Relaxed structures: amorphous Ba0.7La0.3O1.15 on 4H-SiC

The learned potential PET-MAD made the insulator by melting and quenching. DFT then relaxed each cell, the stacks only partly.

A periodic stack with two interfaces, and hydrogen caps where the channel is cut (Ba28C120H24La12O58Si120), relaxed in r2SCAN:
362
Lattice="9.2284 5.328 0 -9.2284 5.328 0 0 0 62.7822" pbc="T T T"
Si 0.007 0.039 0.007
Si -4.547 2.671 0
Si -3.038 5.298 0.017
Si -1.595 7.937 0.02
Si 1.431 8.037 0.018
C -3.024 1.762 0.601
C 0.035 1.787 0.646
C -7.685 4.464 0.638
C 1.552 4.457 0.601
C 4.614 4.453 0.566
C -6.14 7.091 0.606
C 3.058 7.134 0.551
C -1.533 9.748 0.598
C -4.592 4.422 0.651
C -1.51 4.437 0.663
C -3.117 7.075 0.657
C -0.035 7.105 0.683
Si -3.062 1.776 2.489
Si 0.007 1.784 2.508
Si 3.078 1.777 2.492
Si -4.61 4.442 2.515
Si -1.532 4.442 2.515
Si 1.541 4.448 2.486
Si 4.613 4.447 2.474
Si 7.689 4.441 2.491
Si -7.689 4.451 2.511
Si -3.086 7.102 2.516
Si -0.008 7.107 2.528
Si 3.071 7.112 2.475
C -1.538 0.888 3.142
C 1.538 0.888 3.142
C -6.152 3.552 3.142
C -3.076 3.552 3.142
C 0 3.552 3.142
C 3.076 3.552 3.142
C 6.152 3.552 3.142
C -4.614 6.216 3.142
C -1.538 6.216 3.142
C 1.538 6.216 3.142
C 4.614 6.216 3.142
C 0 8.88 3.142
Si -1.538 0.888 5.036
Si 1.538 0.888 5.036
Si -6.152 3.552 5.036
Si -3.076 3.552 5.036
Si 0 3.552 5.036
Si 3.076 3.552 5.036
Si 6.152 3.552 5.036
Si -4.614 6.216 5.036
Si -1.538 6.216 5.036
Si 1.538 6.216 5.036
Si 4.614 6.216 5.036
Si 0 8.88 5.036
C -3.076 1.776 5.666
C 0 1.776 5.666
C 3.076 1.776 5.666
C -7.69 4.44 5.666
C -4.614 4.44 5.666
C -1.538 4.44 5.666
C 1.538 4.44 5.666
C 4.614 4.44 5.666
C 7.69 4.44 5.666
C -3.076 7.104 5.666
C 0 7.104 5.666
C 3.076 7.104 5.666
Si -3.076 1.776 7.554
Si 0 1.776 7.554
Si 3.076 1.776 7.554
Si -7.69 4.44 7.554
Si -4.614 4.44 7.554
Si -1.538 4.44 7.554
Si 1.538 4.44 7.554
Si 4.614 4.44 7.554
Si 7.69 4.44 7.554
Si -3.076 7.104 7.554
Si 0 7.104 7.554
Si 3.076 7.104 7.554
C 0 0 8.178
C -4.614 2.664 8.178
C -1.538 2.664 8.178
C 1.538 2.664 8.178
C 4.614 2.664 8.178
C -6.152 5.328 8.178
C -3.076 5.328 8.178
C 0 5.328 8.178
C 3.076 5.328 8.178
C 6.152 5.328 8.178
C -1.538 7.992 8.178
C 1.538 7.992 8.178
Si 0 0 10.071
Si -4.614 2.664 10.071
Si -1.538 2.664 10.071
Si 1.538 2.664 10.071
Si 4.614 2.664 10.071
Si -6.152 5.328 10.071
Si -3.076 5.328 10.071
Si 0 5.328 10.071
Si 3.076 5.328 10.071
Si 6.152 5.328 10.071
Si -1.538 7.992 10.071
Si 1.538 7.992 10.071
C -3.076 1.776 10.702
C 0 1.776 10.702
C 3.076 1.776 10.702
C -7.69 4.44 10.702
C -4.614 4.44 10.702
C -1.538 4.44 10.702
C 1.538 4.44 10.702
C 4.614 4.44 10.702
C 7.69 4.44 10.702
C -3.076 7.104 10.702
C 0 7.104 10.702
C 3.076 7.104 10.702
H -3.076 1.776 11.772
H 0 1.776 11.772
H 3.076 1.776 11.772
H -7.69 4.44 11.772
H -4.614 4.44 11.772
H -1.538 4.44 11.772
H 1.538 4.44 11.772
H 4.614 4.44 11.772
H 7.69 4.44 11.772
H -3.076 7.104 11.772
H 0 7.104 11.772
H 3.076 7.104 11.772
H -3.076 1.776 15.632
H 0 1.776 15.632
H 3.076 1.776 15.632
H -7.69 4.44 15.632
H -4.614 4.44 15.632
H -1.538 4.44 15.632
H 1.538 4.44 15.632
H 4.614 4.44 15.632
H 7.69 4.44 15.632
H -3.076 7.104 15.632
H 0 7.104 15.632
H 3.076 7.104 15.632
C -3.076 1.776 16.702
C 0 1.776 16.702
C 3.076 1.776 16.702
C -7.69 4.44 16.702
C -4.614 4.44 16.702
C -1.538 4.44 16.702
C 1.538 4.44 16.702
C 4.614 4.44 16.702
C 7.69 4.44 16.702
C -3.076 7.104 16.702
C 0 7.104 16.702
C 3.076 7.104 16.702
Si 0 0 17.333
Si -4.614 2.664 17.333
Si -1.538 2.664 17.333
Si 1.538 2.664 17.333
Si 4.614 2.664 17.333
Si -6.152 5.328 17.333
Si -3.076 5.328 17.333
Si 0 5.328 17.333
Si 3.076 5.328 17.333
Si 6.152 5.328 17.333
Si -1.538 7.992 17.333
Si 1.538 7.992 17.333
C 0 0 19.227
C -4.614 2.664 19.227
C -1.538 2.664 19.227
C 1.538 2.664 19.227
C 4.614 2.664 19.227
C -6.152 5.328 19.227
C -3.076 5.328 19.227
C 0 5.328 19.227
C 3.076 5.328 19.227
C 6.152 5.328 19.227
C -1.538 7.992 19.227
C 1.538 7.992 19.227
Si -3.076 1.776 19.85
Si 0 1.776 19.85
Si 3.076 1.776 19.85
Si -7.69 4.44 19.85
Si -4.614 4.44 19.85
Si -1.538 4.44 19.85
Si 1.538 4.44 19.85
Si 4.614 4.44 19.85
Si 7.69 4.44 19.85
Si -3.076 7.104 19.85
Si 0 7.104 19.85
Si 3.076 7.104 19.85
C -3.076 1.776 21.738
C 0 1.776 21.738
C 3.076 1.776 21.738
C -7.69 4.44 21.738
C -4.614 4.44 21.738
C -1.538 4.44 21.738
C 1.538 4.44 21.738
C 4.614 4.44 21.738
C 7.69 4.44 21.738
C -3.076 7.104 21.738
C 0 7.104 21.738
C 3.076 7.104 21.738
Si -1.538 0.888 22.369
Si 1.538 0.888 22.369
Si -6.152 3.552 22.369
Si -3.076 3.552 22.369
Si 0 3.552 22.369
Si 3.076 3.552 22.369
Si 6.152 3.552 22.369
Si -4.614 6.216 22.369
Si -1.538 6.216 22.369
Si 1.538 6.216 22.369
Si 4.614 6.216 22.369
Si 0 8.88 22.369
C -1.538 0.888 24.262
C 1.538 0.888 24.262
C -6.152 3.552 24.262
C -3.076 3.552 24.262
C 0 3.552 24.262
C 3.076 3.552 24.262
C 6.152 3.552 24.262
C -4.614 6.216 24.262
C -1.538 6.216 24.262
C 1.538 6.216 24.262
C 4.614 6.216 24.262
C 0 8.88 24.262
Si -3.063 1.779 24.909
Si 0.004 1.781 24.916
Si -4.615 4.426 24.856
Si 1.539 4.437 24.924
Si -1.55 4.457 24.899
Si 4.615 4.453 24.903
Si -6.151 7.092 24.913
Si -3.078 7.112 24.867
Si -0.005 7.108 24.886
Si 3.077 7.109 24.918
Si -1.536 9.768 24.91
Si 1.521 9.764 24.879
C -4.633 4.382 26.695
C -3.106 7.129 26.717
C 1.469 9.746 26.738
C -3.021 1.782 26.791
C 0.014 1.8 26.813
C 1.54 4.427 26.841
C -1.589 4.507 26.781
C 4.611 4.481 26.787
C -6.137 7.045 26.837
C -0.021 7.103 26.752
C 3.076 7.124 26.83
C -1.537 9.756 26.798
Si -6.189 5.175 27.322
Si -3.208 5.376 27.346
Si -4.546 2.651 27.416
Si 4.629 2.709 27.366
Si -1.499 2.755 27.437
Si 6.186 5.344 27.444
Si -0.025 5.358 27.402
Si -1.58 7.964 27.393
Si 1.485 7.989 27.406
Si -0.02 0.031 27.457
Si 1.567 2.635 27.483
Si 3.079 5.357 27.472
O -6.264 4.795 28.928
O -3.648 5.542 28.913
O 4.628 2.804 29
O -1.338 3.038 29.021
O -0.004 5.457 29.036
O -1.663 7.83 29.029
O -0.027 0.05 29.09
O -4.377 2.616 29.053
O 1.756 2.587 29.143
O 3.083 5.423 29.123
O 6.259 5.351 29.067
O 1.361 7.963 29.055
La -5.637 6.472 30.076
La -0.375 8.929 30.429
La 1.28 4.413 30.509
Ba -2.025 5.447 30.537
La 3.164 7.827 30.46
Ba 4.883 4.452 30.745
Ba -2.248 1.838 30.753
O 2.676 5.88 31.901
O -7.009 4.274 32.034
O -0.052 3.222 32.145
O -4.285 6.657 32.089
O 7.494 4.843 32.17
O -0.721 7.108 32.189
O -3.977 3.099 32.541
Ba 0.442 0.762 32.807
La -5.164 4.85 33.391
Ba -2.567 8.179 33.441
Ba 1.42 7.218 33.727
Ba -1.045 4.872 33.823
Ba 5.332 7.316 34.833
O 3.154 8.522 35.166
O 0.33 0.353 35.26
O -5.438 6.259 35.303
O 0.84 4.726 35.44
O -1.119 7.254 35.428
O -2.725 3.988 35.58
Ba 2.99 3.367 35.811
Ba -0.378 2.521 36.27
Ba -1.246 9.531 36.562
O 5.378 3.738 36.663
La -6.878 4.976 36.653
Ba -3.179 6.312 36.683
Ba 0.58 6.221 37.467
O 1.783 1.785 37.555
O 6.916 6.61 37.596
O 2.68 4.836 38.356
La 4.933 5.388 38.353
O 0.591 9.14 38.417
O -5.344 4.945 38.533
Ba -3.177 3.51 38.692
O -1.612 5.78 38.919
Ba -5.526 7.41 39.283
Ba -0.019 1.258 39.477
O 4.421 7.136 39.999
O 5.522 4.157 40.165
Ba 2.521 8.803 40.245
Ba -1.177 8.459 40.293
O 1.898 2.31 40.941
O -1.644 2.791 40.913
Ba 2.381 4.914 40.906
Ba -1.409 5.092 41.399
O 0.813 7.042 41.375
O 8.557 5.267 41.525
Ba 6.143 6.2 41.735
Ba 0.491 1.993 42.842
O 0.549 4.522 42.98
Ba 0.888 6.702 43.742
O -7.199 5.265 55.681
Ba 2.603 2.309 56.228
Ba 8.722 5.459 56.474
La 2.712 8.809 56.754
O 0.453 2.187 57.407
O 0.911 9.062 58.053
O 3.388 6.299 58.242
O 3.948 2.533 58.266
O -5.223 4.275 58.338
O 6.944 4.955 58.285
Ba -2.607 2.118 59.411
La 4.665 4.486 59.377
Ba 1.601 0.944 59.465
Ba 0.987 4.446 59.477
La -4.279 6.079 59.714
La -0.863 9.135 59.823
La 2.962 7.821 59.923
O 3.083 5.441 61.031
O -1.27 2.75 61.14
O 1.634 2.719 61.125
O -6.017 5.21 61.126
O 6.23 5.288 61.053
O -4.623 7.975 61.089
O -0.001 0.085 61.158
O -4.424 2.635 61.154
O -3.009 5.188 61.188
O -0.03 5.5 61.174
O -1.786 7.785 61.198
O 1.157 8.157 61.187
Si -1.463 2.703 62.733
Si 1.561 2.69 62.738
Si 4.612 2.669 62.727
Si 6.179 5.33 62.692
Si 3.069 5.357 62.683
Si -6.117 5.308 62.764
Si -0.012 5.369 62.76

A periodic stack with two interfaces, and hydrogen caps where the channel is cut (Ba28C120H24La12O58Si120), relaxed in r2SCAN:
362
Lattice="9.2284 5.328 0 -9.2284 5.328 0 0 0 52.4076" pbc="T T T"
Si 1.659 2.681 0.013
Si 6.109 5.387 0.019
C 0.046 1.795 0.546
C -3.082 1.807 0.632
C -4.612 4.438 0.563
C -1.541 4.438 0.57
C 7.678 4.473 0.575
Si 3.081 5.328 0.595
C -6.102 7.077 0.627
C -3.074 7.101 0.596
C -0.023 7.079 0.599
C 1.521 9.738 0.552
C 1.547 4.424 0.72
C 4.628 4.443 0.711
C 3.067 7.119 0.653
Si -3.072 1.789 2.504
Si 0.011 1.772 2.474
Si -4.606 4.443 2.468
Si -1.548 4.444 2.475
Si 7.695 4.449 2.483
Si -6.14 7.087 2.502
Si -3.077 7.092 2.485
Si -0.013 7.102 2.489
Si 1.528 9.763 2.468
Si 1.524 4.428 2.597
Si 4.631 4.43 2.594
Si 3.075 7.126 2.566
C -1.538 0.888 3.142
C 1.538 0.888 3.142
C -6.152 3.552 3.142
C -3.076 3.552 3.142
C 0 3.552 3.142
C 3.076 3.552 3.142
C 6.152 3.552 3.142
C -4.614 6.216 3.142
C -1.538 6.216 3.142
C 1.538 6.216 3.142
C 4.614 6.216 3.142
C 0 8.88 3.142
Si -1.538 0.888 5.036
Si 1.538 0.888 5.036
Si -6.152 3.552 5.036
Si -3.076 3.552 5.036
Si 0 3.552 5.036
Si 3.076 3.552 5.036
Si 6.152 3.552 5.036
Si -4.614 6.216 5.036
Si -1.538 6.216 5.036
Si 1.538 6.216 5.036
Si 4.614 6.216 5.036
Si 0 8.88 5.036
C -3.076 1.776 5.666
C 0 1.776 5.666
C 3.076 1.776 5.666
C -7.69 4.44 5.666
C -4.614 4.44 5.666
C -1.538 4.44 5.666
C 1.538 4.44 5.666
C 4.614 4.44 5.666
C 7.69 4.44 5.666
C -3.076 7.104 5.666
C 0 7.104 5.666
C 3.076 7.104 5.666
Si -3.076 1.776 7.554
Si 0 1.776 7.554
Si 3.076 1.776 7.554
Si -7.69 4.44 7.554
Si -4.614 4.44 7.554
Si -1.538 4.44 7.554
Si 1.538 4.44 7.554
Si 4.614 4.44 7.554
Si 7.69 4.44 7.554
Si -3.076 7.104 7.554
Si 0 7.104 7.554
Si 3.076 7.104 7.554
C 0 0 8.178
C -4.614 2.664 8.178
C -1.538 2.664 8.178
C 1.538 2.664 8.178
C 4.614 2.664 8.178
C -6.152 5.328 8.178
C -3.076 5.328 8.178
C 0 5.328 8.178
C 3.076 5.328 8.178
C 6.152 5.328 8.178
C -1.538 7.992 8.178
C 1.538 7.992 8.178
Si 0 0 10.071
Si -4.614 2.664 10.071
Si -1.538 2.664 10.071
Si 1.538 2.664 10.071
Si 4.614 2.664 10.071
Si -6.152 5.328 10.071
Si -3.076 5.328 10.071
Si 0 5.328 10.071
Si 3.076 5.328 10.071
Si 6.152 5.328 10.071
Si -1.538 7.992 10.071
Si 1.538 7.992 10.071
C -3.076 1.776 10.702
C 0 1.776 10.702
C 3.076 1.776 10.702
C -7.69 4.44 10.702
C -4.614 4.44 10.702
C -1.538 4.44 10.702
C 1.538 4.44 10.702
C 4.614 4.44 10.702
C 7.69 4.44 10.702
C -3.076 7.104 10.702
C 0 7.104 10.702
C 3.076 7.104 10.702
H -3.076 1.776 11.772
H 0 1.776 11.772
H 3.076 1.776 11.772
H -7.69 4.44 11.772
H -4.614 4.44 11.772
H -1.538 4.44 11.772
H 1.538 4.44 11.772
H 4.614 4.44 11.772
H 7.69 4.44 11.772
H -3.076 7.104 11.772
H 0 7.104 11.772
H 3.076 7.104 11.772
H -3.076 1.776 15.632
H 0 1.776 15.632
H 3.076 1.776 15.632
H -7.69 4.44 15.632
H -4.614 4.44 15.632
H -1.538 4.44 15.632
H 1.538 4.44 15.632
H 4.614 4.44 15.632
H 7.69 4.44 15.632
H -3.076 7.104 15.632
H 0 7.104 15.632
H 3.076 7.104 15.632
C -3.076 1.776 16.702
C 0 1.776 16.702
C 3.076 1.776 16.702
C -7.69 4.44 16.702
C -4.614 4.44 16.702
C -1.538 4.44 16.702
C 1.538 4.44 16.702
C 4.614 4.44 16.702
C 7.69 4.44 16.702
C -3.076 7.104 16.702
C 0 7.104 16.702
C 3.076 7.104 16.702
Si 0 0 17.333
Si -4.614 2.664 17.333
Si -1.538 2.664 17.333
Si 1.538 2.664 17.333
Si 4.614 2.664 17.333
Si -6.152 5.328 17.333
Si -3.076 5.328 17.333
Si 0 5.328 17.333
Si 3.076 5.328 17.333
Si 6.152 5.328 17.333
Si -1.538 7.992 17.333
Si 1.538 7.992 17.333
C 0 0 19.227
C -4.614 2.664 19.227
C -1.538 2.664 19.227
C 1.538 2.664 19.227
C 4.614 2.664 19.227
C -6.152 5.328 19.227
C -3.076 5.328 19.227
C 0 5.328 19.227
C 3.076 5.328 19.227
C 6.152 5.328 19.227
C -1.538 7.992 19.227
C 1.538 7.992 19.227
Si -3.076 1.776 19.85
Si 0 1.776 19.85
Si 3.076 1.776 19.85
Si -7.69 4.44 19.85
Si -4.614 4.44 19.85
Si -1.538 4.44 19.85
Si 1.538 4.44 19.85
Si 4.614 4.44 19.85
Si 7.69 4.44 19.85
Si -3.076 7.104 19.85
Si 0 7.104 19.85
Si 3.076 7.104 19.85
C -3.076 1.776 21.738
C 0 1.776 21.738
C 3.076 1.776 21.738
C -7.69 4.44 21.738
C -4.614 4.44 21.738
C -1.538 4.44 21.738
C 1.538 4.44 21.738
C 4.614 4.44 21.738
C 7.69 4.44 21.738
C -3.076 7.104 21.738
C 0 7.104 21.738
C 3.076 7.104 21.738
Si -1.538 0.888 22.368
Si 1.538 0.888 22.368
Si -6.152 3.552 22.368
Si -3.076 3.552 22.368
Si 0 3.552 22.368
Si 3.076 3.552 22.368
Si 6.152 3.552 22.368
Si -4.614 6.216 22.368
Si -1.538 6.216 22.368
Si 1.538 6.216 22.368
Si 4.614 6.216 22.368
Si 0 8.88 22.368
C -1.538 0.888 24.262
C 1.538 0.888 24.262
C -6.152 3.552 24.262
C -3.076 3.552 24.262
C 0 3.552 24.262
C 3.076 3.552 24.262
C 6.152 3.552 24.262
C -4.614 6.216 24.262
C -1.538 6.216 24.262
C 1.538 6.216 24.262
C 4.614 6.216 24.262
C 0 8.88 24.262
Si -7.684 4.459 24.829
Si -0.014 7.099 24.819
Si 3.09 7.091 24.814
Si -3.07 1.779 24.919
Si -0.009 1.777 24.93
Si -4.6 4.439 24.918
Si -1.539 4.429 24.918
Si 1.529 4.421 24.905
Si 4.602 4.434 24.943
Si 7.685 4.451 24.9
Si -6.145 7.1 24.939
Si -3.083 7.114 24.929
C -7.663 4.452 26.733
C -0.011 7.122 26.717
C 3.07 7.079 26.691
C -0.009 1.763 26.831
C -4.587 4.415 26.81
C -1.543 4.437 26.804
C 1.492 4.408 26.779
C 7.696 4.467 26.77
C -3.074 7.131 26.84
C 6.147 7.101 26.803
Si 1.551 7.997 26.836
C 4.566 4.448 26.87
C -6.148 7.074 26.857
Si -0.022 5.349 27.399
Si 2.96 5.337 27.437
Si 6.147 5.33 27.445
Si 4.586 7.943 27.416
Si -1.521 8.053 27.401
Si 0.029 10.637 27.44
Si 1.527 2.636 27.477
Si -1.552 2.66 27.501
Si 4.593 2.664 27.546
Si -6.105 5.27 27.471
Si -3.056 5.34 27.46
O 2.627 5.545 29.009
O -0.077 5.661 28.979
O 4.34 7.72 28.994
O -1.306 8.14 29.019
O 0.289 10.472 29.028
O 1.54 2.612 29.118
O -1.57 2.679 29.142
O -6.109 5.063 29.09
O 6.203 5.29 29.061
O -3.026 5.411 29.09
O -4.645 7.966 29.207
Ba 1.155 7.838 29.891
Ba -3.747 3.592 30.625
Ba 0.112 4.027 30.643
Ba 4.309 5.116 30.589
La -2.689 7.241 30.556
Ba 7.954 5.816 30.695
La -6.574 6.589 30.714
O -0.679 6.688 32.035
O -4.455 6.049 32.088
O 6.328 3.839 32.202
O 2.347 3.139 32.345
O -8.109 5.274 32.339
O 3.992 7.259 32.481
O -1.774 2.654 32.644
Ba -6.161 4.008 33.597
Ba 2.037 5.625 33.582
Ba 4.628 2.809 33.686
Ba -2.071 5.129 33.654
Ba -0.724 8.84 33.664
Ba 0.324 2.044 33.993
La 5.799 6.83 34.006
O 0.092 4.489 34.802
O 1.668 7.68 35.113
O 4.306 5.335 35.214
O 7.553 5.688 35.197
O -4.159 3.349 35.299
O -2.652 7.278 35.501
Ba -0.221 6.22 36.589
Ba 6.075 4.398 36.734
La 3.384 7.287 36.863
Ba -3.933 5.284 37.021
O -5.707 3.901 38.102
O -1.826 4.77 38.184
O 5.185 6.35 38.314
Ba -1.814 2.331 38.432
O 1.53 6.951 38.352
La 1.725 8.935 39.617
Ba -0.863 6.181 40.229
O -7.394 5.772 40.566
La 4.689 6.538 40.636
O -2.349 1.669 40.817
O -0.152 8.569 41.047
O 3.279 8.48 41.406
La -5.345 5.516 41.511
O -3.044 6.068 41.733
O 4.294 4.609 41.753
Ba -0.383 0.376 41.971
O 0.557 5.308 42.151
Ba -3.385 8.286 42.928
La 2.291 4.005 43.034
O -5.747 6.979 43.169
Ba 1.176 7.632 43.225
Ba -1.472 4.68 43.537
O -0.742 9.925 44.297
O 0.493 3.211 44.423
O 2.815 5.697 44.571
O -0.597 6.611 44.896
Ba -5.636 6.096 45.639
O -3.728 7.654 45.633
La -1.607 8.442 45.85
Ba -0.404 1.399 46.056
La 4.329 6.689 46.227
Ba 0.918 5.063 46.329
O -4.987 3.596 46.58
O 6.447 6.017 47.405
O 1.682 1.152 47.649
O 2.78 6.275 47.73
O -0.663 3.611 47.842
O -0.63 8.583 47.903
Ba 1.908 9.123 48.793
Ba -3.23 3.157 48.926
Ba -0.978 6.228 49.22
Ba -5.065 6.727 49.221
La 0.374 2.316 49.428
La 7.32 4.638 49.373
Ba 3.157 5.579 50.064
O -0.039 0.061 50.634
O -3.081 5.37 50.627
O -1.568 2.566 50.727
O -6.231 5.306 50.706
O 1.527 7.679 50.734
O 4.426 7.873 50.737
O -1.579 8.079 50.745
O 1.973 2.885 50.824
O 4.693 2.973 50.803
O 0.296 5.053 50.808
O 5.844 5.455 50.825
Si 0.007 0.008 52.303
Si -4.623 2.668 52.337
Si -6.161 5.3 52.329
Si -3.08 5.335 52.276
Si 1.494 7.938 52.33
Si -1.542 2.658 52.357
Si 4.642 2.691 52.394
Si 0.031 5.283 52.391
Si -1.557 8.004 52.372
